Relaxed crystal structures

Pb3CrO6 (Cmc21), relaxed in r2SCAN+U:
{"group": "Cmc2_1", "cell": {"a": 9.364, "b": 12.29, "c": 6.026}, "sites": [["Pb", "4a", 0, 0.0993, 0], ["Pb", "8b", 0.2078, 0.407, 0.017], ["Cr", "4a", 0, 0.3045, 0.5542], ["O", "4a", 0, 0.2889, 0.2871], ["O", "4a", 0, 0.4352, 0.6211], ["O", "8b", 0.1431, 0.2459, 0.6624], ["O", "8b", 0.1566, 0.0054, 0.2598]]}

Pb3CrO6 (P21/m), relaxed in r2SCAN+U:
{"group": "P2_1/m", "cell": {"a": 7.266, "b": 6.003, "c": 8.133, "beta": 104.99}, "sites": [["Pb", "2e", 0.8851, 0.25, 0.0887], ["Pb", "2e", 0.3964, 0.25, 0.2005], ["Pb", "2e", 0.8191, 0.25, 0.6285], ["Cr", "2e", 0.3014, 0.25, 0.6981], ["O", "2e", 0.4513, 0.25, 0.5751], ["O", "2e", 0.4165, 0.25, 0.9024], ["O", "4f", 0.1608, 0.0329, 0.6574], ["O", "4f", 0.1583, 0.0068, 0.1567]]}
